Relaxed point defects in Y2MoO6 (C2/c)

Each is one defect in a periodic cell, named by the atoms that it adds and removes. Nearby atoms may have rearranged, and its site needn't be the most stable one. Unless it was free, the lattice is the bulk crystal's, which may come from another functional.

Mo in place of one O atom (Mo9O47Y16, charge +2), loosely relaxed in r2SCAN:
72
Lattice="6.4942 5.5163 5.0859 -6.4942 5.5163 -5.0859 -3.3938 0 10.1535" pbc="T T T"
Y -4.263 4.077 -3.045
Mo -4.397 7.183 -2.994
O -5.796 5.582 -2.381
O -3.256 5.88 -1.863
O -3.363 3.15 -1.173
O -1.501 7.945 -0.638
O -1.037 2.629 -0.496
Y -5.277 6.842 -0.319
O -1.37 5.183 0.06
Mo -2.655 3.987 0.285
O -6.879 5.661 0.412
O -4.131 4.915 0.705
Y -0.696 1.314 1.242
Y -0.414 7.017 1.31
O -4.181 7.836 1.356
O -2.293 3.062 1.815
Y -6.151 4.138 1.968
O -1.904 8.425 2.163
Mo 1.866 4.182 2.293
O 0.341 5.193 2.505
O -2.208 5.858 2.595
O 0.331 2.543 2.935
Mo -3.463 7.08 2.869
O -7.728 5.269 3.078
O -4.941 6.07 3.156
O 0.657 8.041 3.219
O -5.039 3.218 3.815
O 2.549 3.285 3.802
Y -1.248 4.026 3.773
Y -1.248 9.865 3.798
O 2.362 6.023 4.278
Y -6.796 6.806 4.306
O -3.237 7.899 4.448
O -2.743 2.562 4.607
O 5.228 5.325 4.725
Mo 0.948 7.057 4.733
O -0.366 5.877 5.006
O -3.022 5.119 5.109
Mo -4.314 3.907 5.355
O -0.691 8.425 5.493
O -0.181 3.069 5.704
Y 3.551 4.213 5.693
O -5.813 4.818 5.721
Y -2.189 1.188 6.333
Y -2.119 6.94 6.314
O -5.994 7.703 6.32
O 1.631 7.719 6.268
O -4.025 2.997 6.893
O 1.525 4.946 6.886
O -3.687 8.34 7.148
O 4.238 5.698 7.234
Mo 0.09 3.957 7.269
O -1.208 5.146 7.537
O -3.941 5.794 7.665
Mo -5.145 7.121 7.946
O -1.469 2.585 8
Y 2.629 6.772 8.236
O -1.108 7.933 8.271
O 0.821 3.257 8.79
Y -3.041 9.694 8.785
Y -2.955 4.029 8.87
O 0.66 6.08 9.42
O 3.427 5.271 9.73
Mo -0.769 7.072 9.838
O -2.064 5.886 10.134
O -2.323 8.522 10.59
Y 1.825 4.213 10.698
O -1.878 3.162 10.867
O -0.051 7.716 11.379
O -0.017 5.014 11.962
O 2.61 5.627 12.279
Y 1.049 6.767 13.254

Mo in place of one O atom (Mo9O47Y16, charge +4), loosely relaxed in r2SCAN:
72
Lattice="6.4942 5.5163 5.0859 -6.4942 5.5163 -5.0859 -3.3938 0 10.1535" pbc="T T T"
Y -4.178 4.097 -3.125
O -3.585 6.005 -1.69
O -3.325 3.23 -1.206
O -1.593 7.954 -0.585
O -1.031 2.641 -0.474
Y -5.21 6.757 -0.15
O -1.435 5.194 0.098
Mo -2.662 3.956 0.328
O -6.864 5.533 0.323
O -4.139 4.84 0.827
Y -0.702 1.289 1.167
Y -0.446 7.031 1.32
O -4.199 7.856 1.419
O -2.251 3.004 1.851
Y -6.138 4.082 1.994
Mo 2.162 1.98 2.193
O -1.953 8.375 2.178
Mo 1.892 4.476 2.254
O 0.226 5.122 2.504
O -2.256 5.832 2.656
Mo -3.472 7.067 2.922
O 0.349 2.043 3.032
O -7.7 5.238 3.044
O -4.956 6.084 3.187
O 0.587 8.134 3.278
O 2.485 3.352 3.706
O -5.034 3.187 3.829
Y -1.302 3.967 3.851
O 2.258 6.018 4.02
Y -1.468 9.648 3.95
Y -6.83 6.761 4.316
O -3.182 7.93 4.497
O -2.754 2.532 4.644
O 5.148 5.332 4.691
Mo 0.909 7.047 4.718
O -0.373 5.839 5.001
O -3.034 5.077 5.137
Mo -4.343 3.88 5.376
O -0.688 8.313 5.607
Y 3.558 4.199 5.722
O -5.79 4.91 5.713
O -0.191 3.02 5.754
O -8.361 6.046 6.044
O 1.727 7.652 6.185
Y -2.141 1.162 6.348
O -6.003 7.81 6.34
Y -2.153 6.877 6.384
O -4.023 3.007 6.921
O 1.529 4.942 6.874
Mo 0.108 3.945 7.299
O 4.344 5.605 7.298
O -3.709 8.301 7.252
O -1.219 5.119 7.578
O -4.103 5.74 7.7
Mo -5.198 7.13 7.993
O -1.488 2.559 8.051
Y 2.688 6.75 8.23
O -1.14 7.905 8.327
O 0.829 3.238 8.806
Y -3.031 9.722 8.839
Y -2.944 4.038 8.901
O 0.654 6.066 9.392
O 3.37 5.282 9.765
Mo -0.739 7.058 9.856
O -2.047 5.884 10.263
Y 1.815 4.217 10.747
O -2.35 8.52 10.66
O -1.898 3.31 10.92
O 0.05 7.843 11.301
O 0.047 5.186 11.889
O 2.653 5.619 12.311
Y 1.1 6.826 13.225

Mo in place of one O atom (Mo9O47Y16, charge +6), loosely relaxed in r2SCAN:
72
Lattice="6.4942 5.5163 5.0859 -6.4942 5.5163 -5.0859 -3.3938 0 10.1535" pbc="T T T"
Y -4.179 4.101 -3.17
O -3.426 6.23 -1.851
O -3.299 3.302 -1.253
O -1.516 7.884 -0.596
O -1.04 2.651 -0.469
O -1.45 5.238 0.032
Y -5.216 6.762 -0.039
Mo -2.63 3.964 0.31
O -6.87 5.531 0.342
O -4.119 4.872 0.758
Y -0.806 1.235 1.121
Y -0.434 7.04 1.343
O -4.256 7.915 1.486
O -2.222 3.034 1.854
Y -6.12 4.089 2.012
Mo 1.974 2.048 2.171
O -1.978 8.367 2.171
Mo 1.898 4.567 2.357
O 0.194 5.075 2.462
O -2.253 5.845 2.643
Mo -3.463 7.077 2.948
O 0.356 1.87 3.027
O -7.695 5.212 3.076
O -4.939 6.053 3.143
O 0.598 8.174 3.252
O 2.397 3.316 3.736
O -5.099 3.172 3.869
Y -1.389 4.016 3.881
O 2.214 6.022 3.959
Y -1.487 9.665 3.951
Y -6.774 6.72 4.331
O -3.165 7.905 4.531
O -2.804 2.539 4.654
O 5.095 5.309 4.675
Mo 0.893 7.11 4.718
O -0.366 5.86 4.967
O -3.061 5.076 5.145
Mo -4.35 3.85 5.397
O -0.625 8.31 5.582
O -0.199 3.005 5.716
Y 3.497 4.194 5.74
O -5.747 4.953 5.787
O -8.416 6.121 6.006
O 1.795 7.674 6.146
Y -2.065 6.835 6.349
Y -2.151 1.156 6.355
O -6.071 7.743 6.501
O 1.513 4.959 6.873
O -4.003 3.015 6.959
O -3.803 8.244 7.219
Mo 0.142 3.894 7.29
O 4.295 5.579 7.304
O -1.18 5.062 7.553
O -3.863 5.751 7.778
Mo -5.025 7.025 8.019
O -1.444 2.51 8.061
Y 2.643 6.739 8.244
O -1.189 7.881 8.284
O 0.843 3.213 8.833
Y -3.046 9.731 8.822
Y -2.855 3.969 8.921
O 0.629 6.054 9.397
O 3.348 5.279 9.775
Mo -0.749 7.075 9.836
O -2.04 5.909 10.274
O -2.345 8.55 10.642
Y 1.768 4.226 10.724
O -1.861 3.326 10.955
O 0.061 7.87 11.277
O 0.047 5.182 11.906
O 2.645 5.601 12.315
Y 1.093 6.856 13.193

Mo in place of one O atom (Mo9O47Y16, charge +8), loosely relaxed in r2SCAN:
72
Lattice="6.4942 5.5163 5.0859 -6.4942 5.5163 -5.0859 -3.3938 0 10.1535" pbc="T T T"
Y -4.135 3.995 -3.168
O -3.466 6.233 -1.896
O -3.247 3.299 -1.254
O -1.563 7.909 -0.598
O -0.996 2.682 -0.449
O -1.453 5.285 -0.011
Y -5.214 6.74 -0.044
Mo -2.614 3.995 0.297
O -6.891 5.516 0.362
O -4.123 4.857 0.728
Y -0.917 1.273 1.149
Y -0.409 7.025 1.29
O -4.147 7.887 1.432
O -2.213 3.076 1.857
Mo 1.925 1.842 1.971
Y -6.096 4.139 2.071
O -1.892 8.388 2.206
O 0.308 5.088 2.443
O -2.176 5.858 2.62
Mo 1.998 4.805 2.841
Mo -3.398 7.085 2.92
O 0.412 1.639 2.995
O -7.682 5.251 3.066
O -4.875 6.022 3.063
O 0.736 8.039 3.22
O 2.313 3.241 3.683
O -5.159 3.136 3.905
Y -1.434 4.027 3.877
Y -1.561 9.79 3.932
O 2.336 5.972 4.162
Y -6.627 6.72 4.248
O -3.14 7.903 4.517
O -2.836 2.559 4.654
O 5.114 5.327 4.697
Mo 0.677 7.277 4.851
O -0.361 5.843 4.985
O -3.088 5.088 5.114
Mo -4.35 3.833 5.406
O -0.652 8.342 5.543
O -0.192 2.987 5.712
Y 3.539 4.179 5.791
O -5.757 4.931 5.774
O -8.395 6.056 5.879
O 1.778 7.691 6.176
Y -2.15 1.18 6.379
Y -2.183 6.797 6.378
O -6.102 7.722 6.48
O 1.505 4.942 6.858
O -3.982 3.035 6.982
O -3.848 8.252 7.211
Mo 0.127 3.901 7.274
O 4.222 5.599 7.323
O -1.209 5.061 7.512
O -3.889 5.764 7.756
Mo -5.045 7.042 8.022
O -1.416 2.534 8.112
O -1.171 7.909 8.2
Y 2.554 6.743 8.263
O 0.911 3.199 8.784
Y -3.033 9.757 8.813
Y -2.832 4.009 8.944
O 0.586 6.012 9.381
O 3.296 5.318 9.797
Mo -0.765 7.094 9.774
O -2.079 5.953 10.105
O -2.314 8.542 10.599
Y 1.708 4.252 10.715
O -1.894 3.266 11.18
O 0.059 7.794 11.29
O -0.075 5.176 11.922
O 2.63 5.598 12.309
Y 1.171 6.909 13.196

Mo in place of one O atom (Mo9O47Y16, charge +3, atomic moments summing to 0.9 μB), loosely relaxed in r2SCAN:
72
Lattice="6.4942 5.5163 5.0859 -6.4942 5.5163 -5.0859 -3.3938 0 10.1535" pbc="T T T"
Y -4.183 4.15 -3.146
O -3.584 6.049 -1.673
O -3.332 3.249 -1.227
O -1.583 7.983 -0.596
O -1.042 2.647 -0.479
Y -5.224 6.767 -0.174
O -1.449 5.2 0.094
Mo -2.672 3.958 0.317
O -6.867 5.518 0.335
O -4.153 4.828 0.83
Y -0.677 1.295 1.174
Y -0.443 7.031 1.302
O -4.198 7.833 1.427
O -2.263 2.999 1.838
Y -6.143 4.087 2.005
Mo 2.151 2.056 2.203
O -1.948 8.361 2.182
Mo 1.909 4.496 2.32
O 0.202 5.12 2.455
O -2.271 5.808 2.659
Mo -3.478 7.045 2.929
O -7.701 5.24 3.042
O 0.256 2.04 3.081
O -4.964 6.078 3.215
O 0.574 8.149 3.28
O -5.014 3.183 3.82
O 2.44 3.372 3.788
Y -1.255 3.912 3.821
O 2.24 6.028 3.978
Y -1.466 9.646 3.951
Y -6.853 6.765 4.361
O -3.17 7.92 4.499
O -2.743 2.518 4.64
O 5.13 5.345 4.688
Mo 0.892 7.052 4.714
O -0.367 5.822 4.986
O -3.02 5.069 5.143
Mo -4.324 3.875 5.374
O -0.677 8.297 5.609
Y 3.573 4.177 5.726
O -5.787 4.886 5.704
O -0.197 3.009 5.776
O -8.38 6.048 5.993
O 1.739 7.635 6.173
O -5.927 7.767 6.302
Y -2.132 1.161 6.357
Y -2.163 6.871 6.39
O -4.017 2.988 6.911
O 1.537 4.931 6.87
Mo 0.11 3.943 7.308
O 4.357 5.591 7.302
O -3.669 8.307 7.258
O -1.213 5.124 7.58
O -4.107 5.719 7.69
Mo -5.199 7.13 7.984
O -1.494 2.561 8.065
Y 2.706 6.74 8.227
O -1.117 7.925 8.323
O 0.829 3.242 8.811
Y -2.937 4.044 8.927
Y -3.037 9.732 8.854
O 0.668 6.071 9.38
O 3.369 5.272 9.77
Mo -0.725 7.062 9.847
O -2.058 5.919 10.209
O -2.357 8.539 10.668
Y 1.816 4.192 10.767
O -1.905 3.339 10.928
O 0.031 7.844 11.307
O 0.064 5.175 11.876
O 2.658 5.626 12.316
Y 1.091 6.827 13.219

Mo in place of one O atom (Mo9O47Y16, charge +5, atomic moments summing to 0.9 μB), loosely relaxed in r2SCAN:
72
Lattice="6.4942 5.5163 5.0859 -6.4942 5.5163 -5.0859 -3.3938 0 10.1535" pbc="T T T"
Y -4.194 4.145 -3.19
O -3.447 6.241 -1.861
O -3.307 3.315 -1.266
O -1.564 7.898 -0.601
O -1.046 2.647 -0.473
Y -5.23 6.774 -0.074
O -1.44 5.223 0.039
Mo -2.638 3.963 0.303
O -6.87 5.53 0.352
O -4.12 4.884 0.756
Y -0.781 1.225 1.131
Y -0.437 7.031 1.324
O -4.256 7.895 1.49
O -2.233 3.028 1.842
Y -6.118 4.096 2.009
Mo 1.954 2.102 2.172
O -1.971 8.357 2.178
Mo 1.906 4.555 2.391
O 0.187 5.083 2.446
O -2.26 5.829 2.646
O 0.295 1.833 3.047
Mo -3.467 7.065 2.952
O -7.685 5.221 3.06
O -4.943 6.055 3.178
O 0.596 8.158 3.25
O 2.337 3.324 3.805
O -5.071 3.17 3.85
Y -1.348 3.992 3.86
Y -1.476 9.672 3.943
O 2.215 6.016 3.967
Y -6.807 6.724 4.368
O -3.159 7.91 4.529
O -2.785 2.533 4.647
O 5.083 5.307 4.668
Mo 0.889 7.1 4.714
O -0.369 5.854 4.975
O -3.031 5.072 5.137
Mo -4.325 3.852 5.381
O -0.628 8.314 5.58
O -0.213 2.998 5.748
Y 3.509 4.175 5.734
O -5.748 4.92 5.756
O -8.433 6.085 5.959
O 1.79 7.674 6.142
Y -2.136 1.163 6.359
Y -2.069 6.85 6.361
O -6.003 7.703 6.46
O -4.004 3.018 6.946
O 1.508 4.947 6.879
O -3.733 8.284 7.247
Mo 0.13 3.897 7.311
O 4.283 5.572 7.295
O -1.187 5.076 7.571
O -3.885 5.768 7.748
Mo -5.048 7.058 7.987
O -1.458 2.524 8.076
Y 2.654 6.731 8.242
O -1.147 7.891 8.286
O 0.836 3.218 8.848
Y -3.034 9.762 8.845
Y -2.877 3.988 8.93
O 0.647 6.054 9.404
O 3.357 5.273 9.778
Mo -0.738 7.072 9.836
O -2.04 5.912 10.247
O -2.352 8.538 10.636
Y 1.788 4.213 10.751
O -1.86 3.344 10.947
O 0.042 7.861 11.291
O 0.072 5.156 11.92
O 2.659 5.626 12.318
Y 1.092 6.848 13.192

Mo in place of one O atom (Mo9O47Y16, charge +7, atomic moments summing to 0.9 μB), loosely relaxed in r2SCAN:
72
Lattice="6.4942 5.5163 5.0859 -6.4942 5.5163 -5.0859 -3.3938 0 10.1535" pbc="T T T"
Y -4.152 4.071 -3.175
O -3.422 6.209 -1.901
O -3.271 3.293 -1.262
O -1.525 7.885 -0.605
O -1.012 2.662 -0.447
Y -5.229 6.744 -0.05
O -1.451 5.252 0.012
Mo -2.624 3.974 0.299
O -6.892 5.515 0.355
O -4.125 4.865 0.731
Y -0.856 1.243 1.145
Y -0.425 7.034 1.302
O -4.219 7.907 1.453
O -2.221 3.047 1.851
Y -6.113 4.122 2.049
Mo 1.945 1.975 2.079
O -1.945 8.373 2.18
O 0.229 5.08 2.451
O -2.23 5.848 2.622
Mo 1.95 4.713 2.66
Mo -3.437 7.085 2.925
O 0.37 1.799 3.021
O -7.689 5.231 3.077
O -4.918 6.036 3.09
O 0.671 8.091 3.222
O 2.398 3.237 3.718
O -5.131 3.15 3.882
Y -1.423 4.014 3.87
Y -1.534 9.727 3.935
O 2.241 5.954 4.061
Y -6.7 6.717 4.299
O -3.136 7.898 4.518
O -2.825 2.541 4.658
O 5.096 5.313 4.687
Mo 0.761 7.201 4.798
O -0.387 5.844 4.976
O -3.077 5.071 5.127
Mo -4.353 3.829 5.405
O -0.609 8.307 5.55
O -0.204 2.99 5.719
Y 3.508 4.19 5.762
O -5.749 4.947 5.769
O -8.407 6.118 5.973
O 1.813 7.672 6.147
Y -2.151 1.169 6.372
Y -2.129 6.806 6.365
O -6.079 7.746 6.497
O 1.502 4.953 6.869
O -3.988 3.025 6.977
O -3.814 8.251 7.21
Mo 0.134 3.888 7.285
O 4.251 5.582 7.317
O -1.194 5.054 7.537
O -3.86 5.752 7.758
Mo -5.03 7.022 8.014
O -1.427 2.523 8.096
O -1.166 7.904 8.223
Y 2.594 6.735 8.26
O 0.89 3.193 8.808
Y -3.046 9.743 8.818
Y -2.833 3.993 8.958
O 0.603 6.035 9.391
O 3.316 5.287 9.787
Mo -0.759 7.101 9.796
O -2.072 5.956 10.152
O -2.315 8.548 10.614
Y 1.724 4.247 10.729
O -1.834 3.355 11.09
O 0.075 7.849 11.279
O -0.006 5.207 11.925
O 2.64 5.603 12.312
Y 1.143 6.885 13.199

Mo in place of one Y atom (Mo9O48Y15, charge +2, atomic moments summing to 0.9 μB), loosely relaxed in r2SCAN:
72
Lattice="6.4942 5.5163 5.0859 -6.4942 5.5163 -5.0859 -3.3938 0 10.1535" pbc="T T T"
Y -4.365 4.184 -3.094
O -6.053 5.277 -2.224
O -3.268 6.064 -1.862
O -3.16 3.238 -1.161
Y -5.322 6.785 -0.671
O -1.574 7.952 -0.705
O -0.837 2.355 -0.156
O -1.32 5.114 0.099
Mo -2.723 4.059 0.384
O -6.855 5.684 0.4
O -4.186 5.026 0.622
Mo -0.426 1.03 1.267
Y -0.425 7.046 1.267
O -4.188 7.77 1.272
O -2.547 3.214 1.94
Y -6.126 4.22 1.968
O -1.899 8.493 2.084
Mo 1.873 4.059 2.151
O 0.469 5.114 2.436
O -2.21 5.897 2.571
O -0.016 2.355 2.691
Mo -3.516 7.09 2.826
O -7.674 5.323 3.035
O -4.946 6.095 3.219
O 0.723 7.953 3.239
O 2.308 3.238 3.697
Y -1.304 3.996 3.768
Y -1.273 9.776 3.85
O -5.069 3.236 3.908
O 2.417 6.063 4.395
O -3.187 7.956 4.381
Y -6.923 6.865 4.454
O -2.768 2.607 4.693
O 5.203 5.277 4.759
Mo 0.951 7.034 4.782
O -0.361 5.844 4.975
O -3.074 5.148 5.149
Mo -4.362 3.953 5.435
O -0.657 8.406 5.515
Y 3.515 4.184 5.628
O -8.694 5.931 5.595
O -0.161 3.096 5.671
O -5.833 4.939 5.78
Y -2.123 1.186 6.344
Y -2.122 6.98 6.344
O 1.626 7.763 6.3
O -5.87 7.764 6.387
O 1.589 4.938 6.909
O -4.083 3.096 7.018
O 4.449 5.93 7.092
O -3.587 8.406 7.175
Mo 0.117 3.953 7.254
O -1.17 5.149 7.54
O -3.883 5.844 7.713
Mo -5.196 7.035 7.905
O -1.477 2.608 7.996
Y 2.679 6.866 8.235
O -1.057 7.956 8.306
O 0.824 3.237 8.781
Y -2.97 9.776 8.838
Y -2.941 3.997 8.921
O 0.701 6.095 9.469
O 3.43 5.322 9.654
Mo -0.728 7.091 9.862
O -2.034 5.898 10.118
O -2.346 8.494 10.604
O -1.698 3.215 10.75
Y 1.882 4.22 10.721
O -0.056 7.771 11.416
O -0.058 5.027 12.067
O 2.609 5.684 12.289
Y 1.078 6.786 13.359

Mo in place of one Y atom (Mo21O120Y39, charge +3), relaxed in r2SCAN:
180
Lattice="9.888 -5.5163 -5.0676 -4.7972 -5.5163 -10.1627 3.3938 11.0327 -10.1535" pbc="T T T"
O 6.46 0.4 -23.36
O 8.905 -0.235 -22.585
Y 4.656 1.36 -22.235
Y 7.208 -1.276 -21.532
O 3.429 3.265 -21.512
Y 9.742 1.22 -20.952
O 5.421 -0.19 -20.826
O 5.732 2.624 -20.723
O 8.165 0.18 -19.968
Mo 4.12 4.003 -19.994
O 7.825 -2.596 -19.852
Y 3.843 -1.287 -19.717
O 8.334 3.11 -19.74
O 2.631 4.967 -19.635
Y 6.374 1.174 -19.073
O 1.918 2.249 -19.087
Y 6.361 -4.02 -19.006
O 10.79 2.23 -19.049
O 1.846 -0.561 -18.482
O 4.395 3.13 -18.454
Y 8.913 -1.293 -18.364
Y 0.741 4.165 -18.333
O 4.897 -2.59 -18.193
O 4.586 0.214 -18.22
Mo 8.561 3.936 -18.127
O 4.618 -5.155 -17.64
Mo 3.305 -3.957 -17.442
O 7.315 -0.191 -17.399
O 7.004 2.614 -17.417
Y 2.998 1.27 -17.169
O 7.46 -3.073 -17.067
O 10.051 0.576 -17.102
O -0.753 2.465 -17.078
O 1.812 6.081 -17.141
O 1.086 -2.237 -16.554
O 9.278 3.255 -16.581
Y 5.565 -6.981 -16.479
Y 5.533 -1.188 -16.503
O 1.77 3.247 -16.475
Y 5.529 4.026 -16.514
O 3.584 -3.088 -15.883
O 0.99 0.574 -15.934
Y 8.053 1.278 -15.861
O 4.061 2.621 -15.66
O 3.74 -0.194 -15.647
Mo 7.751 -3.937 -15.509
Mo -0.451 1.55 -15.534
O 12.001 5.29 -15.485
O 4.31 -8.739 -15.269
O -1.759 0.362 -15.281
O 6.446 5.877 -15.326
O 6.467 -5.166 -15.221
O 3.754 5.19 -15.199
O 3.802 -5.961 -15.098
Mo 2.478 3.967 -14.945
Mo 2.344 -6.936 -14.796
O 6.141 -2.587 -14.792
O 6.473 0.217 -14.838
Y 10.272 4.171 -14.677
O 6.783 -7.823 -14.625
O 0.895 -5.962 -14.552
Y 2.154 -1.267 -14.617
O 6.645 3.131 -14.576
O 1.001 4.951 -14.62
O -1.581 -2.394 -14.547
O 9.21 -0.541 -14.536
Mo 4.662 -10.004 -13.958
O 8.446 -3.218 -13.992
Y 4.685 1.198 -13.962
O 0.241 2.254 -14.015
Y 4.664 7.015 -13.99
Y 4.675 -3.998 -13.947
O 0.894 -3.206 -13.88
O 9.112 2.246 -13.933
O 0.138 -0.531 -13.372
O 2.728 3.127 -13.379
O 8.402 4.962 -13.375
O 2.552 -7.822 -13.271
Y 7.213 -1.26 -13.293
O 3.186 8.438 -13.166
Mo 6.985 -6.937 -13.102
O 3.202 -2.592 -13.094
O 2.89 0.223 -13.095
O 11.379 2.993 -13.144
Mo -1.294 -1.524 -12.999
Mo 6.906 3.991 -13.012
O 5.528 -5.963 -12.787
O 5.622 5.204 -12.775
O 2.866 -5.161 -12.659
O -2.62 -0.348 -12.718
O 2.901 5.877 -12.652
O 5.015 -8.744 -12.64
O 11.112 0.407 -12.598
Mo 1.597 -3.922 -12.369
Mo 9.789 1.576 -12.374
Mo 1.601 7.074 -12.429
O -2.906 -2.908 -12.258
O 5.628 -0.177 -12.282
O 5.311 2.642 -12.286
Y 1.306 1.305 -12.07
O 0.14 -4.907 -11.982
O 5.77 -3.094 -12.001
O 8.361 0.59 -11.975
O 5.714 7.985 -12.022
O 7.341 -7.809 -11.579
O -0.599 -2.245 -11.471
O 7.604 3.278 -11.489
Y 3.793 9.757 -11.469
Y 3.763 -6.979 -11.427
Y 3.847 -1.17 -11.415
O 0.076 3.285 -11.372
Y 3.831 4.041 -11.42
O 8.251 -2.237 -11.303
O 7.485 6.126 -10.874
O 1.895 7.979 -10.88
O 7.46 -4.962 -10.84
Y -1.817 -4.147 -10.764
O 1.894 -3.066 -10.804
O -0.694 0.59 -10.823
Y 6.357 1.311 -10.756
O 10.108 2.461 -10.828
O 2.366 2.632 -10.568
O 2.064 -0.175 -10.546
Mo 6.037 7.093 -10.475
Mo 6.03 -3.95 -10.434
O 4.723 -5.153 -10.244
O 4.727 5.917 -10.234
O 2.044 -5.851 -10.105
O 2.061 5.203 -10.084
O 10.228 -0.347 -10.027
Mo 8.954 -1.565 -9.765
Mo 0.773 3.99 -9.84
O 4.47 -2.586 -9.709
O 4.795 0.21 -9.724
O 4.446 8.503 -9.711
O -3.633 -5.113 -9.645
Y 0.506 -1.255 -9.535
O 4.91 3.112 -9.471
O 7.516 -0.571 -9.393
Y 2.99 -3.995 -8.877
O 6.738 -3.288 -8.873
Y 3.004 1.222 -8.876
Y 2.968 7.047 -8.885
O -0.768 -3.216 -8.829
O 7.41 2.248 -8.816
O 6.63 -6.094 -8.283
O -1.453 -0.445 -8.253
O 1.033 3.133 -8.266
O 9.21 -2.437 -8.162
Y 5.522 -1.251 -8.198
O 9.332 -5.355 -7.961
O 1.534 -2.598 -8
O 1.215 0.238 -7.996
Mo 5.185 3.992 -7.915
O 3.913 -5.864 -7.712
O 3.894 5.207 -7.681
O 1.206 -5.166 -7.566
Mo -0.096 -3.97 -7.325
O 3.937 -0.175 -7.171
O 3.577 2.642 -7.179
Y 7.776 -4.278 -6.975
Y -0.37 1.345 -6.987
O 4.17 -3.064 -6.914
O 6.674 0.558 -6.859
Y 2.122 -1.136 -6.329
Y 2.116 4.055 -6.33
O 6.785 -2.286 -6.158
O 0.078 -3.071 -5.781
O 5.833 -4.94 -5.719
Y 4.612 1.346 -5.657
O 0.306 -0.182 -5.457
Mo 4.355 -3.956 -5.37
O 0.657 2.624 -5.431
O 2.724 -2.597 -4.667
O 3.02 0.235 -4.614
Y -1.291 -1.274 -4.501
O 5.019 -3.214 -3.85
Y 1.231 1.202 -3.764
Y 3.737 -1.264 -3.111
O 2.185 -0.187 -2.006
